Relaxed structures: GaAs0.375P0.625/GaP0.8125Sb0.1875 on AlAs0.25P0.75(001)

Each layer is strained to the substrate's lattice, and an alloy is one quasirandom cell.

Bulk GaAs0.375P0.625, strained in its (001) plane (GaAs0.375P0.625), relaxed in r2SCAN+rVV10:
{"group": "Pm", "cell": {"a": 7.798, "b": 7.798, "c": 11.029, "beta": 90.0}, "sites": [["As", "1a", 0.5015, 0, 0.9355], ["As", "1a", 0.5023, 0, 0.4396], ["As", "1a", 0.9978, 0, 0.4397], ["As", "1b", 0.5022, 0.5, 0.4395], ["As", "2c", 0.2483, 0.2521, 0.1854], ["Ga", "1a", 0.2435, 0, 0.8102], ["Ga", "1a", 0.2498, 0, 0.3127], ["Ga", "1a", 0.7504, 0, 0.3057], ["Ga", "1a", 0.756, 0, 0.8085], ["Ga", "1b", 0.2436, 0.5, 0.3172], ["Ga", "1b", 0.2497, 0.5, 0.8143], ["Ga", "1b", 0.7503, 0.5, 0.8127], ["Ga", "1b", 0.7564, 0.5, 0.31], ["Ga", "2c", 0.5007, 0.2503, 0.5701], ["Ga", "2c", 0.5058, 0.2564, 0.0614], ["Ga", "2c", 0.9945, 0.2503, 0.0571], ["Ga", "2c", 0.999, 0.2562, 0.5659], ["P", "1a", 0.998, 0, 0.9354], ["P", "1b", 0.5018, 0.5, 0.9353], ["P", "1b", 0.9978, 0.5, 0.4397], ["P", "1b", 0.9983, 0.5, 0.9354], ["P", "2c", 0.2479, 0.2518, 0.6896], ["P", "2c", 0.7518, 0.2519, 0.6897], ["P", "2c", 0.7522, 0.252, 0.1853]]}

A superlattice of the two layers (11 As, 48 Ga, 33 P and 4 Sb atoms), relaxed in r2SCAN:
96
Lattice="7.798 0 0 0 7.798 0 0 0 33.3371" pbc="T T T"
Ga 7.754 0.009 0.638
Ga 7.754 3.89 0.638
Ga 3.949 0.121 0.725
Ga 3.949 3.778 0.725
As 1.929 0.02 2.069
P 5.875 0.02 2.073
As 1.929 3.879 2.069
P 5.875 3.879 2.073
Ga 5.883 1.95 3.436
Ga 5.88 5.848 3.416
Ga 1.919 1.949 3.515
Ga 1.915 5.848 3.489
P 7.782 5.848 4.84
As 3.918 1.95 4.877
As 7.78 1.949 4.929
As 3.914 5.848 4.864
Ga 3.907 3.904 6.312
Ga 7.791 3.969 6.273
Ga 7.791 7.728 6.273
Ga 3.907 7.793 6.312
P 1.936 3.92 7.634
P 5.862 3.92 7.635
P 1.936 7.777 7.634
P 5.862 7.777 7.635
Ga 5.897 1.95 8.942
Ga 1.899 1.95 8.959
Ga 1.949 5.848 9.011
Ga 5.85 5.848 8.996
As 3.91 1.95 10.346
P 7.785 1.95 10.344
P 3.912 5.848 10.34
P 7.786 5.848 10.345
Ga 7.757 3.902 11.687
Ga 3.943 3.957 11.73
Ga 3.943 7.74 11.73
Ga 7.757 7.795 11.687
As 1.939 3.924 13.102
P 5.862 3.92 13.095
As 1.939 7.773 13.102
P 5.862 7.777 13.095
Ga 5.836 1.95 14.406
Ga 1.967 1.95 14.489
Ga 5.903 5.848 14.484
Ga 1.893 5.848 14.574
As 7.779 1.95 15.847
As 3.923 1.95 15.908
As 3.92 5.848 15.915
P 7.775 5.848 15.938
Ga 7.783 0.001 17.282
Ga 7.783 3.898 17.282
Ga 3.912 3.901 17.353
Ga 3.912 7.796 17.353
P 1.925 0.023 18.646
P 1.925 3.876 18.646
P 5.874 0.023 18.673
P 5.874 3.876 18.673
Ga 1.835 5.848 19.936
Ga 5.966 5.848 19.955
Ga 1.947 1.95 20.05
Ga 5.851 1.95 20.068
P 0.004 1.95 21.392
P 3.895 1.949 21.449
P 0.006 5.848 21.386
Sb 3.895 5.848 21.448
Ga 0.003 0.005 22.732
Ga 0.003 3.894 22.732
Ga 3.898 0.127 22.936
Ga 3.898 3.772 22.936
P 1.877 0.022 24.175
P 5.922 0.022 24.174
P 1.877 3.877 24.175
P 5.922 3.877 24.174
Ga 1.798 1.949 25.529
Ga 6 1.949 25.533
Ga 1.819 5.848 25.504
Ga 5.979 5.848 25.507
P 0.003 1.949 27.002
Sb 3.896 1.95 27.016
P 0.003 5.848 26.999
Sb 3.896 5.848 27.015
Ga 0.004 0.024 28.362
Ga 0.004 3.875 28.362
Ga 3.892 3.9 28.655
Ga 3.892 7.797 28.655
P 5.928 0.024 29.831
P 5.928 3.875 29.831
P 1.866 0.022 29.855
P 1.866 3.877 29.855
Ga 1.775 5.848 31.15
Ga 6.009 5.848 31.112
Ga 5.888 1.949 31.231
Ga 1.91 1.949 31.261
P 3.917 1.949 32.585
P 7.782 1.949 32.632
Sb 3.909 5.848 32.566
P 7.773 5.848 32.634
